Relaxed structures from a DFT study of these cases:
- an O vacancy with added H near the interface of amorphous Al2O3 on bixbyite In2O3(001)
- an O vacancy near the interface of amorphous Al2O3 on bixbyite In2O3(001)

They can include metastable forms and reference structures, such as a clean host or a free molecule. Learned potentials proposed many of the starting structures, and made any amorphous part.

A periodic cell (Al44HIn48O137, charge +3), relaxed in r2SCAN:
230
Lattice="10.1571 0 0 0 10.1571 0 0 0 26.5713" pbc="T T T"
O 6.506 4.019 0.117
O 1.982 4.532 0.254
O 3.879 9.466 0.343
In 2.696 7.754 0.897
In 0.081 4.976 0.982
In 0.234 9.817 1.004
In 7.892 2.693 1.07
In 7.577 7.749 1.083
In 5.303 0.563 1.212
In 2.706 2.771 1.174
In 5.329 5.419 1.197
O 9.344 1.228 2.068
O 1.203 6.415 2.098
O 6.296 9.08 2.126
O 4.206 4.025 2.207
O 3.999 6.794 2.352
O 9.071 8.642 2.421
O 1.725 9.15 2.418
O 3.678 1.322 2.545
O 8.772 4.123 2.451
O 6.783 6.318 2.498
O 6.52 1.73 2.61
O 1.409 3.576 2.667
In 7.859 0.117 3.229
In 2.648 5.207 3.224
In 9.984 2.659 3.621
In 0.465 7.74 3.559
In 5.528 7.72 3.626
In 4.925 2.669 3.703
In 2.659 0.155 3.958
In 7.798 5.2 3.992
O 8.732 1.25 4.849
O 1.349 1.688 4.829
O 6.449 3.65 4.807
O 1.693 6.271 4.816
O 9.125 6.788 4.764
O 6.873 9.153 4.778
O 3.664 4.129 4.898
O 4.061 8.716 4.896
O 9.208 4.01 5.236
O 6.334 6.423 5.237
O 1.284 9.078 5.213
O 4.11 1.32 5.29
In 5.413 10.02 6.019
In 2.63 7.648 6.051
In 7.82 7.76 6.143
In 0.134 0.488 6.163
In 2.684 2.722 6.181
In 7.791 2.693 6.193
In 5.24 4.853 6.175
In 0.14 5.559 6.172
O 4.069 6.438 7.114
O 6.345 1.343 7.209
O 1.278 4.077 7.202
O 9.204 9.125 7.182
O 1.692 1.299 7.543
O 6.796 4.123 7.549
O 8.765 6.354 7.543
O 6.448 8.742 7.53
O 9.113 1.74 7.632
O 1.379 6.868 7.623
O 4.013 3.673 7.715
O 4.029 9.426 8.256
In 7.798 0.181 8.415
In 2.668 5.269 8.438
H 4.746 10.051 8.451
In 5.068 7.543 8.565
In 0.457 2.78 8.723
In 9.962 7.787 8.743
In 5.577 2.723 8.774
In 7.803 5.232 9.075
In 2.428 0.309 9.163
O 6.478 6.803 9.847
O 6.769 1.301 9.948
O 9.103 3.686 9.872
O 3.676 6.564 9.92
O 1.417 8.78 9.903
O 8.77 9.224 9.942
O 3.976 1.559 9.989
O 1.727 4.173 9.993
O 6.343 4.076 10.299
O 9.226 6.463 10.323
O 1.135 1.453 10.39
In 7.784 2.748 11.305
In 0.103 4.879 11.333
In 5.25 5.613 11.323
In 7.747 7.805 11.312
In 2.647 2.711 11.397
In 2.525 7.698 11.365
In 0.076 10.031 11.386
In 5.236 0.706 11.461
O 6.174 9.163 12.125
O 4.107 4.057 12.165
O 9.129 1.391 12.397
O 1.163 6.424 12.394
O 8.712 4.155 12.644
O 6.767 6.414 12.615
O 1.692 9.209 12.623
O 6.434 1.9 12.697
O 3.978 6.881 12.658
O 9.063 8.785 12.679
O 1.309 3.663 12.754
O 3.613 1.331 12.853
In 2.681 5.261 13.438
In 7.632 0.151 13.485
In 0.36 7.736 13.894
In 4.898 2.747 13.971
In 9.955 2.745 13.968
In 5.446 7.719 13.986
In 7.823 5.31 14.188
In 2.526 0.08 14.323
O 3.747 4.222 14.825
O 6.951 8.921 14.847
O 8.865 6.981 14.888
O 4.132 9.049 14.991
O 1.04 1.449 15.081
O 6.679 3.567 15.12
O 8.656 1.132 15.205
O 5.816 1.198 15.187
O 6.033 6.103 15.246
O 9.299 4.179 15.345
O 2.138 6.329 15.253
O 1.061 8.982 15.408
Al 7.235 2.002 15.819
Al 7.974 8.088 15.974
Al 4.76 0.131 16.104
Al 10.112 0.196 16.113
O 3.337 1.192 16.214
Al 6.038 4.743 16.328
Al 3.048 4.899 16.329
O 1.565 3.881 16.404
Al 1.903 2.109 16.744
Al 0.012 4.76 16.756
Al 1.69 7.238 16.751
O 9.114 9.071 16.928
O 4.615 4.075 17.122
O 0.1 6.495 17.195
O 7.034 7.574 17.349
O 7.485 4.863 17.412
O 0.627 1.084 17.538
O 7.283 2.059 17.564
O 5.572 9.882 17.576
O 2.85 6.091 17.666
O 1.46 8.499 18.013
O 9.763 3.924 18.345
Al 7.591 6.314 18.422
Al 9.856 8.15 18.378
O 2.444 2.794 18.458
Al 8.004 3.439 18.462
Al 4.169 3.196 18.587
Al 5.845 8.283 18.59
Al 6.498 0.802 18.727
O 4.13 7.992 18.97
Al 0.754 0.712 19.288
O 4.996 1.794 19.368
Al 1.1 3.588 19.391
Al 3.395 6.232 19.426
O 6.196 6.584 19.4
Al 2.589 8.715 19.363
O 8.901 6.958 19.451
O 6.817 9.396 19.596
O 9.74 9.541 19.609
O 6.913 3.91 19.728
O 4.288 4.564 19.668
O 2.454 0.27 19.757
O 7.712 1.452 20.015
O 0.307 2.192 20.19
O 1.896 4.848 20.323
O 2.095 7.308 20.287
Al 5.944 5.311 20.61
Al 8.232 9.837 20.661
Al 3.938 1.008 20.773
Al 6.501 2.564 20.924
O 4.294 6.272 21.214
Al 8.573 6.785 21.263
Al 3.69 4.239 21.442
O 3.109 2.472 21.515
Al 9.292 2.271 21.597
Al 1.661 6.17 21.645
O 5.549 1.216 21.724
O 7.312 5.68 21.741
O 5.454 3.942 21.801
O 7.904 8.373 21.795
O 3.744 9.491 21.762
O 9.169 0.536 22.015
O 10.056 6.113 22.008
O 7.778 2.952 22.099
Al 4.001 7.724 22.197
O 0.177 3.386 22.538
Al 1.856 2.844 22.834
O 2.539 4.669 22.767
O 1.496 0.964 22.939
O 2.408 7.35 22.854
Al 6.944 4.232 23.078
Al 2.939 10.146 23.191
Al 6.951 8.288 23.332
Al 0.013 0.06 23.384
Al 9.958 4.954 23.405
Al 5.74 1.177 23.468
O 5.226 7.735 23.494
O 0.122 8.557 23.942
O 6.905 10.012 23.973
O 4.117 0.914 24.114
O 6.183 2.716 24.161
O 8.436 4.658 24.17
O 6.122 5.378 24.171
O 7.954 7.364 24.427
Al 1.763 7.7 24.52
O 1.709 3.117 24.622
O 0.855 5.87 24.574
O 2.502 9.345 24.65
O 9.508 1.034 24.776
Al 4.845 6.377 24.871
Al 2.354 4.854 25.112
Al 7.499 5.783 25.241
Al 7.936 0.34 25.354
O 4.139 4.6 25.369
O 3.148 6.82 25.436
Al 9.458 7.757 25.369
Al 0.486 2.227 25.548
Al 5.294 3.27 25.561
Al 3.247 0.459 25.727
O 6.03 6.751 26.285
O 0.882 8.071 26.326
O 8.617 9.133 26.29
O 4.247 1.996 26.427
O 1.609 1.153 26.526
O 6.971 1.151 26.522
O 9.616 3.209 26.536
O 8.795 6.329 26.529

A periodic cell (Al44HIn48O137, charge +3), relaxed in r2SCAN:
230
Lattice="10.1571 0 0 0 10.1571 0 0 0 26.5713" pbc="T T T"
O 6.508 4.041 0.118
O 1.985 4.554 0.265
O 3.887 9.481 0.341
In 2.701 7.769 0.905
In 0.089 4.992 1.009
In 0.23 9.831 1.019
In 7.894 2.706 1.069
In 7.59 7.762 1.105
In 5.31 0.577 1.208
In 2.712 2.799 1.191
In 5.332 5.438 1.212
O 9.332 1.24 2.07
O 1.207 6.43 2.13
O 6.303 9.097 2.132
O 4.208 4.047 2.225
O 4.005 6.809 2.346
O 9.077 8.659 2.449
O 1.732 9.162 2.406
O 3.681 1.337 2.534
O 8.766 4.139 2.451
O 6.78 6.341 2.514
O 6.524 1.746 2.603
O 1.411 3.617 2.682
In 7.839 0.125 3.255
In 2.658 5.246 3.268
In 9.984 2.671 3.609
In 0.493 7.765 3.59
In 5.52 7.751 3.641
In 4.931 2.669 3.7
In 2.678 0.144 3.94
In 7.795 5.217 3.994
O 8.737 1.263 4.844
O 1.346 1.679 4.788
O 6.452 3.66 4.798
O 9.128 6.802 4.761
O 6.822 9.195 4.825
O 3.663 4.132 4.907
O 1.746 6.338 4.886
O 4.039 8.717 4.852
O 9.198 4.025 5.229
O 1.275 9.099 5.209
O 4.114 1.319 5.271
O 6.33 6.441 5.258
In 0.134 0.492 6.142
In 2.679 2.68 6.132
In 0.138 5.579 6.149
In 7.826 7.795 6.122
In 5.3 9.992 6.145
In 7.789 2.688 6.177
In 5.252 4.842 6.167
In 2.65 7.774 6.186
O 1.226 4.012 7.149
O 6.362 1.35 7.193
O 4.083 6.358 7.176
O 9.236 9.119 7.184
O 1.693 1.287 7.517
O 8.736 6.365 7.544
O 9.114 1.735 7.622
O 6.785 4.109 7.551
O 1.347 6.811 7.645
O 6.511 8.768 7.564
O 4.003 3.587 7.687
O 3.731 9.114 7.773
In 2.632 5.166 8.252
In 7.81 0.188 8.398
In 5.062 7.64 8.47
In 0.473 2.718 8.715
In 5.584 2.672 8.747
In 9.962 7.771 8.742
In 2.563 0.199 9.011
In 7.777 5.229 9.054
O 9.135 3.685 9.855
O 6.302 6.832 9.87
O 1.478 8.748 9.925
O 8.789 9.216 9.933
O 6.814 1.306 9.957
O 4.008 1.476 9.95
O 1.771 4.182 9.988
O 3.449 6.236 10.09
O 1.216 1.384 10.312
O 6.366 4.068 10.293
O 9.153 6.451 10.323
H 2.929 5.475 10.458
In 7.812 2.741 11.291
In 0.093 4.877 11.317
In 7.724 7.825 11.291
In 0.1 10.039 11.346
In 5.271 0.7 11.441
In 2.647 2.641 11.371
In 5.317 5.562 11.39
In 2.509 7.76 11.465
O 4.085 4.042 12.144
O 6.183 9.16 12.136
O 9.163 1.394 12.381
O 1.149 6.423 12.407
O 8.717 4.153 12.643
O 6.799 6.424 12.628
O 6.453 1.899 12.696
O 1.314 3.643 12.721
O 3.995 6.887 12.654
O 9.067 8.791 12.656
O 1.66 9.245 12.672
O 3.631 1.315 12.845
In 2.663 5.24 13.444
In 7.659 0.153 13.478
In 0.335 7.756 13.907
In 4.905 2.734 13.969
In 9.965 2.745 13.964
In 5.457 7.73 14.003
In 7.84 5.308 14.201
In 2.532 0.096 14.351
O 3.756 4.216 14.816
O 8.857 6.99 14.901
O 6.961 8.935 14.85
O 4.137 9.052 15.002
O 1.043 1.458 15.092
O 6.69 3.569 15.12
O 8.664 1.137 15.2
O 5.816 1.203 15.194
O 6.034 6.099 15.24
O 9.321 4.187 15.339
O 2.156 6.331 15.251
O 1.065 8.982 15.425
Al 7.24 2.002 15.821
Al 7.974 8.102 15.989
Al 4.767 0.135 16.116
Al 10.118 0.202 16.128
O 3.339 1.194 16.22
Al 6.048 4.744 16.331
Al 3.062 4.906 16.329
O 1.577 3.888 16.401
Al 1.909 2.119 16.758
Al 0.025 4.766 16.759
Al 1.699 7.246 16.752
O 9.116 9.081 16.94
O 4.622 4.079 17.12
O 0.11 6.5 17.191
O 7.494 4.869 17.411
O 7.03 7.576 17.352
O 0.632 1.093 17.547
O 7.292 2.063 17.565
O 5.581 9.888 17.584
O 2.858 6.098 17.665
O 1.467 8.505 18.018
O 9.772 3.928 18.342
Al 7.597 6.319 18.427
Al 9.866 8.159 18.39
O 2.45 2.806 18.461
Al 8.012 3.442 18.468
Al 4.176 3.206 18.593
Al 5.849 8.288 18.603
Al 6.504 0.811 18.735
O 4.133 7.999 18.975
Al 0.759 0.723 19.301
O 5 1.801 19.369
Al 1.107 3.6 19.397
Al 3.385 6.235 19.434
O 6.205 6.595 19.408
Al 2.595 8.726 19.372
O 8.909 6.965 19.453
O 6.825 9.404 19.603
O 9.747 9.55 19.617
O 6.92 3.922 19.729
O 4.296 4.575 19.671
O 2.46 0.282 19.76
O 7.717 1.464 20.016
O 0.312 2.206 20.196
O 1.903 4.871 20.308
O 2.096 7.323 20.296
Al 5.95 5.324 20.618
Al 8.238 9.848 20.671
Al 3.946 1.02 20.782
Al 6.51 2.578 20.932
O 4.297 6.282 21.218
Al 8.581 6.795 21.27
Al 3.701 4.251 21.447
O 3.115 2.487 21.516
Al 9.302 2.285 21.609
O 5.557 1.23 21.729
O 7.32 5.691 21.744
Al 1.669 6.182 21.656
O 5.462 3.954 21.803
O 7.912 8.383 21.801
O 3.749 9.505 21.766
O 9.177 0.549 22.021
O 10.063 6.124 22.013
O 7.786 2.966 22.104
Al 4.008 7.736 22.204
O 0.183 3.402 22.543
Al 1.863 2.861 22.841
O 2.538 4.685 22.755
O 1.503 0.98 22.941
O 2.413 7.367 22.862
Al 6.951 4.244 23.089
Al 2.944 0.003 23.198
Al 6.959 8.3 23.341
Al 0.021 0.075 23.394
Al 9.962 4.969 23.415
Al 5.746 1.19 23.476
O 5.233 7.75 23.498
O 0.124 8.571 23.95
O 6.915 10.025 23.975
O 4.123 0.927 24.118
O 6.185 2.733 24.162
O 8.441 4.671 24.179
O 6.128 5.395 24.174
O 7.96 7.375 24.436
Al 1.766 7.717 24.53
O 1.713 3.137 24.626
O 0.862 5.885 24.576
O 2.499 9.365 24.658
O 9.515 1.052 24.782
Al 4.85 6.39 24.88
Al 2.356 4.875 25.128
Al 7.5 5.794 25.257
Al 7.944 0.353 25.359
O 4.141 4.616 25.363
O 3.153 6.836 25.441
Al 9.462 7.77 25.38
Al 0.493 2.246 25.559
Al 5.295 3.287 25.565
Al 3.247 0.481 25.736
O 6.036 6.763 26.292
O 0.886 8.08 26.332
O 8.623 9.148 26.301
O 4.247 2.019 26.429
O 1.612 1.173 26.536
O 6.97 1.171 26.514
O 9.624 3.229 26.546
O 8.801 6.343 26.542

A periodic cell (Al44HIn48O137, charge +3), relaxed in r2SCAN:
230
Lattice="10.1571 0 0 0 10.1571 0 0 0 26.5713" pbc="T T T"
O 6.509 4.041 0.119
O 1.983 4.564 0.272
O 3.879 9.483 0.351
In 2.691 7.775 0.914
In 0.087 4.994 1.02
In 0.223 9.834 1.031
In 7.889 2.707 1.076
In 7.586 7.763 1.109
In 5.3 0.584 1.218
In 2.709 2.806 1.196
In 5.328 5.437 1.214
O 9.322 1.243 2.076
O 1.194 6.44 2.149
O 6.299 9.103 2.132
O 4.204 4.05 2.228
O 3.995 6.811 2.345
O 1.72 9.174 2.423
O 3.672 1.347 2.544
O 8.757 4.145 2.457
O 6.773 6.347 2.514
O 9.065 8.665 2.459
O 6.515 1.753 2.611
O 1.401 3.63 2.681
In 7.825 0.131 3.264
In 2.65 5.258 3.27
In 9.975 2.68 3.61
In 0.479 7.781 3.608
In 5.502 7.765 3.634
In 4.923 2.677 3.715
In 2.665 0.17 3.96
In 7.787 5.225 4
O 8.726 1.272 4.846
O 1.336 1.712 4.801
O 6.441 3.678 4.808
O 9.115 6.812 4.776
O 4.021 8.738 4.827
O 6.79 9.213 4.835
O 3.66 4.161 4.899
O 1.727 6.355 4.909
O 9.203 4.027 5.235
O 6.311 6.449 5.24
O 1.265 9.117 5.233
O 4.094 1.351 5.297
In 0.122 0.514 6.145
In 2.664 2.757 6.143
In 7.768 7.798 6.116
In 7.779 2.699 6.176
In 5.232 4.869 6.183
In 0.145 5.58 6.153
In 2.666 7.781 6.18
In 5.266 9.995 6.171
O 6.355 1.358 7.197
O 1.269 4.121 7.208
O 4.068 6.385 7.159
O 9.177 9.136 7.157
O 1.676 1.363 7.501
O 6.789 4.122 7.546
O 8.727 6.336 7.51
O 9.111 1.75 7.626
O 6.474 8.754 7.609
O 4.002 3.632 7.719
O 3.738 9.18 7.724
O 1.39 6.931 7.774
In 7.789 0.2 8.398
In 2.693 5.237 8.44
In 5.001 7.634 8.565
In 5.596 2.697 8.743
In 0.468 2.762 8.711
In 9.808 7.759 8.688
In 2.647 0.325 8.947
H 1.953 8.008 8.98
In 7.769 5.228 9.065
O 1.709 8.653 9.7
O 6.445 6.827 9.838
O 9.119 3.693 9.866
O 8.858 9.245 9.934
O 6.825 1.309 9.964
O 4.04 1.54 9.952
O 1.739 4.137 9.993
O 3.671 6.57 9.963
O 1.243 1.328 10.294
O 6.34 4.072 10.293
O 9.2 6.466 10.323
In 7.787 2.774 11.301
In 0.115 4.882 11.314
In 5.25 5.604 11.317
In 7.727 7.807 11.305
In 5.273 0.699 11.432
In 2.657 2.672 11.366
In 2.586 7.68 11.448
In 0.058 10.11 11.387
O 6.177 9.156 12.121
O 4.105 4.038 12.16
O 9.136 1.43 12.403
O 1.164 6.423 12.423
O 1.688 9.24 12.504
O 8.721 4.178 12.638
O 6.763 6.413 12.621
O 6.447 1.896 12.693
O 1.314 3.646 12.723
O 3.992 6.83 12.72
O 9.045 8.816 12.654
O 3.625 1.313 12.822
In 7.619 0.157 13.494
In 2.673 5.221 13.465
In 0.312 7.753 13.868
In 4.904 2.729 13.954
In 9.959 2.77 13.964
In 5.447 7.702 14.017
In 7.811 5.304 14.188
In 2.512 0.107 14.29
O 3.724 4.152 14.836
O 8.858 6.972 14.886
O 6.954 8.91 14.851
O 4.119 9.06 14.955
O 1.048 1.507 15.079
O 6.677 3.557 15.12
O 8.651 1.135 15.2
O 5.818 1.181 15.177
O 9.286 4.175 15.346
O 6.024 6.08 15.264
O 2.205 6.309 15.309
O 0.988 9.09 15.264
Al 7.227 1.995 15.82
Al 7.984 8.085 15.979
Al 4.75 0.12 16.095
Al 10.098 0.22 16.087
O 3.332 1.181 16.206
Al 6.057 4.722 16.349
Al 3.069 4.851 16.348
O 1.555 3.875 16.418
Al 1.904 2.103 16.74
Al 10.147 4.719 16.771
Al 1.718 7.098 16.844
O 9.133 9.067 16.917
O 4.632 4.049 17.134
O 0.091 6.449 17.202
O 7.503 4.841 17.427
O 7.052 7.559 17.352
O 0.63 1.073 17.53
O 7.272 2.046 17.563
O 5.57 9.863 17.566
O 2.86 6.001 17.729
O 1.475 8.457 17.977
O 9.761 3.892 18.361
Al 7.61 6.3 18.43
Al 9.858 8.161 18.372
O 2.447 2.786 18.462
Al 8.003 3.404 18.488
Al 4.173 3.182 18.606
Al 5.852 8.265 18.59
Al 6.488 0.789 18.725
O 4.133 7.968 18.957
Al 0.764 0.718 19.288
Al 2.595 8.7 19.345
O 4.99 1.769 19.369
Al 1.111 3.586 19.402
O 6.207 6.57 19.399
Al 3.403 6.206 19.47
O 8.915 6.964 19.453
O 6.823 9.387 19.591
O 9.753 9.543 19.6
O 2.459 0.253 19.745
O 6.909 3.899 19.739
O 4.3 4.542 19.696
O 7.713 1.452 20.003
O 0.322 2.188 20.204
O 1.901 4.852 20.327
O 2.1 7.309 20.292
Al 5.957 5.305 20.623
Al 8.24 9.839 20.661
Al 3.946 0.996 20.784
Al 6.517 2.558 20.943
O 4.307 6.277 21.22
Al 8.584 6.789 21.27
O 3.119 2.463 21.528
Al 3.711 4.22 21.466
Al 9.317 2.275 21.62
O 5.562 1.214 21.733
O 7.328 5.678 21.743
Al 1.669 6.17 21.659
O 5.471 3.94 21.821
O 7.911 8.377 21.798
O 3.746 9.499 21.772
O 9.18 0.536 22.016
O 10.064 6.117 22.017
O 7.796 2.951 22.109
Al 4.008 7.73 22.209
O 0.19 3.398 22.549
O 2.552 4.67 22.768
Al 1.866 2.852 22.855
O 2.414 7.355 22.861
O 1.498 0.975 22.951
Al 6.955 4.231 23.097
Al 2.941 -0.001 23.203
Al 6.961 8.294 23.343
Al 0.016 0.068 23.399
Al 9.962 4.965 23.42
Al 5.745 1.181 23.482
O 5.235 7.744 23.499
O 0.125 8.565 23.955
O 6.915 10.018 23.981
O 4.119 0.925 24.123
O 6.188 2.724 24.169
O 8.442 4.663 24.185
O 6.13 5.389 24.176
O 7.962 7.369 24.437
Al 1.767 7.71 24.532
O 1.711 3.133 24.638
O 0.864 5.881 24.577
O 2.502 9.357 24.661
O 9.509 1.05 24.783
Al 4.851 6.384 24.884
Al 2.358 4.874 25.133
Al 7.5 5.789 25.262
Al 7.939 0.351 25.367
O 4.142 4.611 25.37
O 3.152 6.831 25.442
Al 9.461 7.768 25.387
Al 0.487 2.242 25.567
Al 5.296 3.282 25.57
Al 3.241 0.478 25.742
O 6.035 6.76 26.293
O 0.884 8.079 26.339
O 8.621 9.146 26.305
O 4.241 2.018 26.434
O 1.607 1.169 26.542
O 6.964 1.17 26.52
O 8.8 6.342 26.547
O 9.623 3.229 26.555

A periodic cell (Al44HIn48O137, charge +3), relaxed in r2SCAN:
230
Lattice="10.1571 0 0 0 10.1571 0 0 0 26.5713" pbc="T T T"
O 6.502 4.033 0.137
O 1.999 4.553 0.275
O 3.893 9.494 0.351
In 2.705 7.784 0.901
In 0.098 5.016 0.977
In 0.232 9.84 1.024
In 7.906 2.713 1.069
In 7.596 7.777 1.088
In 5.317 0.599 1.206
In 2.719 2.802 1.211
In 5.337 5.44 1.216
O 9.338 1.254 2.078
O 1.204 6.441 2.129
O 6.322 9.126 2.116
O 4.214 4.062 2.268
O 4.011 6.822 2.341
O 8.803 4.156 2.436
O 1.736 9.179 2.413
O 6.794 6.362 2.491
O 9.077 8.672 2.453
O 3.691 1.34 2.561
O 6.529 1.76 2.608
O 1.439 3.615 2.715
In 7.845 0.144 3.268
In 2.655 5.265 3.262
In 9.983 2.688 3.616
In 0.503 7.787 3.594
In 5.522 7.815 3.599
In 4.94 2.658 3.725
In 2.67 0.16 3.966
In 7.865 5.267 3.95
O 6.495 3.709 4.739
O 1.335 1.7 4.804
O 9.149 6.833 4.778
O 4.032 8.73 4.832
O 6.808 9.246 4.843
O 8.729 1.297 4.853
O 1.759 6.347 4.881
O 3.691 4.132 4.971
O 9.205 4.045 5.249
O 6.378 6.536 5.168
O 1.27 9.117 5.224
O 4.099 1.36 5.333
In 5.324 4.991 5.986
In 2.627 2.733 6.148
In 7.819 7.832 6.138
In 0.121 0.512 6.157
In 7.762 2.713 6.189
In 0.154 5.595 6.171
In 2.661 7.771 6.188
In 5.26 9.976 6.192
O 6.357 1.345 7.222
O 1.289 4.088 7.214
O 4.072 6.248 7.186
O 9.211 9.135 7.187
O 1.697 1.332 7.526
O 6.611 4.128 7.529
O 8.71 6.346 7.53
O 9.095 1.752 7.625
O 1.309 6.876 7.638
O 6.447 8.733 7.597
O 3.693 9.107 7.711
H 4.519 4.315 7.928
O 3.908 3.581 8.09
In 7.798 0.155 8.414
In 2.506 5.352 8.529
In 4.975 7.594 8.559
In 0.461 2.736 8.738
In 9.913 7.773 8.764
In 5.636 2.546 8.859
In 2.533 0.166 9.001
In 7.739 5.213 9.05
O 9.073 3.663 9.847
O 6.401 6.781 9.838
O 3.621 6.576 9.941
O 1.416 8.752 9.911
O 8.762 9.192 9.947
O 6.838 1.219 10.018
O 4.019 1.374 9.963
O 1.672 4.147 10.027
O 1.215 1.369 10.311
O 6.341 4.017 10.296
O 9.178 6.422 10.316
In 7.801 2.714 11.323
In 0.07 4.85 11.339
In 5.231 5.577 11.312
In 7.725 7.765 11.306
In 2.639 2.629 11.371
In 2.511 7.689 11.402
In 0.109 10.006 11.353
In 5.241 0.626 11.5
O 4.088 4.002 12.125
O 6.175 9.096 12.159
O 9.168 1.361 12.39
O 1.142 6.39 12.396
O 6.761 6.361 12.609
O 6.447 1.85 12.71
O 1.309 3.607 12.742
O 8.711 4.118 12.658
O 3.972 6.836 12.668
O 9.071 8.755 12.655
O 1.683 9.186 12.653
O 3.618 1.292 12.856
In 2.663 5.211 13.421
In 7.671 0.112 13.482
In 0.353 7.714 13.896
In 4.903 2.72 13.965
In 9.966 2.717 13.98
In 5.45 7.691 13.988
In 7.824 5.288 14.195
In 2.53 0.051 14.343
O 3.756 4.203 14.81
O 8.858 6.966 14.889
O 6.954 8.907 14.853
O 4.14 9.023 15.002
O 1.043 1.413 15.093
O 6.684 3.55 15.121
O 8.661 1.113 15.206
O 5.807 1.187 15.202
O 2.131 6.3 15.242
O 9.31 4.164 15.345
O 6.039 6.088 15.254
O 1.071 8.936 15.433
Al 7.235 1.982 15.82
Al 7.974 8.073 15.982
Al 4.764 0.11 16.114
Al 10.121 0.174 16.129
O 3.333 1.161 16.228
Al 6.042 4.725 16.331
Al 3.049 4.894 16.315
O 1.573 3.861 16.399
Al 1.685 7.243 16.73
Al 1.909 2.092 16.756
Al 0.024 4.75 16.754
O 9.116 9.057 16.936
O 4.613 4.064 17.117
O 0.103 6.486 17.192
O 7.486 4.853 17.415
O 7.036 7.564 17.357
O 0.629 1.073 17.549
O 7.29 2.049 17.567
O 5.579 9.872 17.587
O 2.85 6.089 17.653
O 1.463 8.489 18.018
O 9.77 3.916 18.343
Al 7.598 6.304 18.428
Al 9.863 8.14 18.388
O 2.447 2.787 18.464
Al 8.01 3.431 18.464
Al 4.172 3.194 18.589
Al 5.852 8.276 18.601
Al 6.501 0.799 18.734
O 4.134 7.983 18.973
Al 0.758 0.709 19.302
O 5 1.792 19.371
Al 1.105 3.588 19.392
Al 3.383 6.223 19.42
O 6.209 6.586 19.413
Al 2.596 8.713 19.362
O 8.91 6.949 19.457
O 6.822 9.394 19.607
O 9.745 9.536 19.617
O 6.924 3.911 19.733
O 4.295 4.565 19.667
O 2.46 0.267 19.764
O 7.717 1.453 20.022
O 0.314 2.194 20.199
O 1.9 4.859 20.308
O 2.102 7.314 20.297
Al 5.951 5.314 20.617
Al 8.239 9.84 20.668
Al 3.944 1.012 20.779
Al 6.51 2.569 20.932
O 4.297 6.269 21.221
Al 8.582 6.787 21.27
Al 3.701 4.246 21.443
O 3.116 2.481 21.518
Al 9.301 2.277 21.607
O 5.554 1.226 21.733
O 7.321 5.682 21.749
Al 1.672 6.174 21.652
O 5.462 3.947 21.805
O 7.914 8.376 21.801
O 3.754 9.5 21.773
O 9.181 0.541 22.023
O 10.066 6.119 22.018
O 7.786 2.956 22.11
Al 4.008 7.728 22.198
O 0.183 3.392 22.549
Al 1.866 2.856 22.84
O 2.538 4.679 22.756
O 1.51 0.976 22.948
O 2.417 7.358 22.864
Al 6.954 4.243 23.085
Al 2.953 0 23.204
Al 6.957 8.304 23.336
Al 0.028 0.073 23.391
Al 9.969 4.963 23.415
Al 5.747 1.194 23.476
O 5.234 7.747 23.496
O 0.135 8.57 23.949
O 6.915 10.028 23.977
O 4.126 0.931 24.129
O 6.189 2.733 24.169
O 8.445 4.675 24.179
O 6.131 5.393 24.178
O 7.962 7.387 24.434
Al 1.774 7.715 24.529
O 1.723 3.134 24.63
O 0.868 5.877 24.587
O 2.508 9.363 24.665
O 9.522 1.052 24.782
Al 4.854 6.394 24.879
Al 2.363 4.868 25.129
Al 7.507 5.808 25.244
Al 7.948 0.361 25.354
O 4.145 4.62 25.368
O 3.158 6.84 25.448
Al 9.468 7.78 25.375
Al 0.5 2.245 25.558
Al 5.299 3.292 25.568
Al 3.248 0.485 25.741
O 6.042 6.765 26.29
O 0.888 8.085 26.337
O 8.63 9.157 26.297
O 4.247 2.029 26.442
O 1.617 1.177 26.546
O 6.981 1.178 26.516
O 9.634 3.235 26.541
O 8.807 6.352 26.532
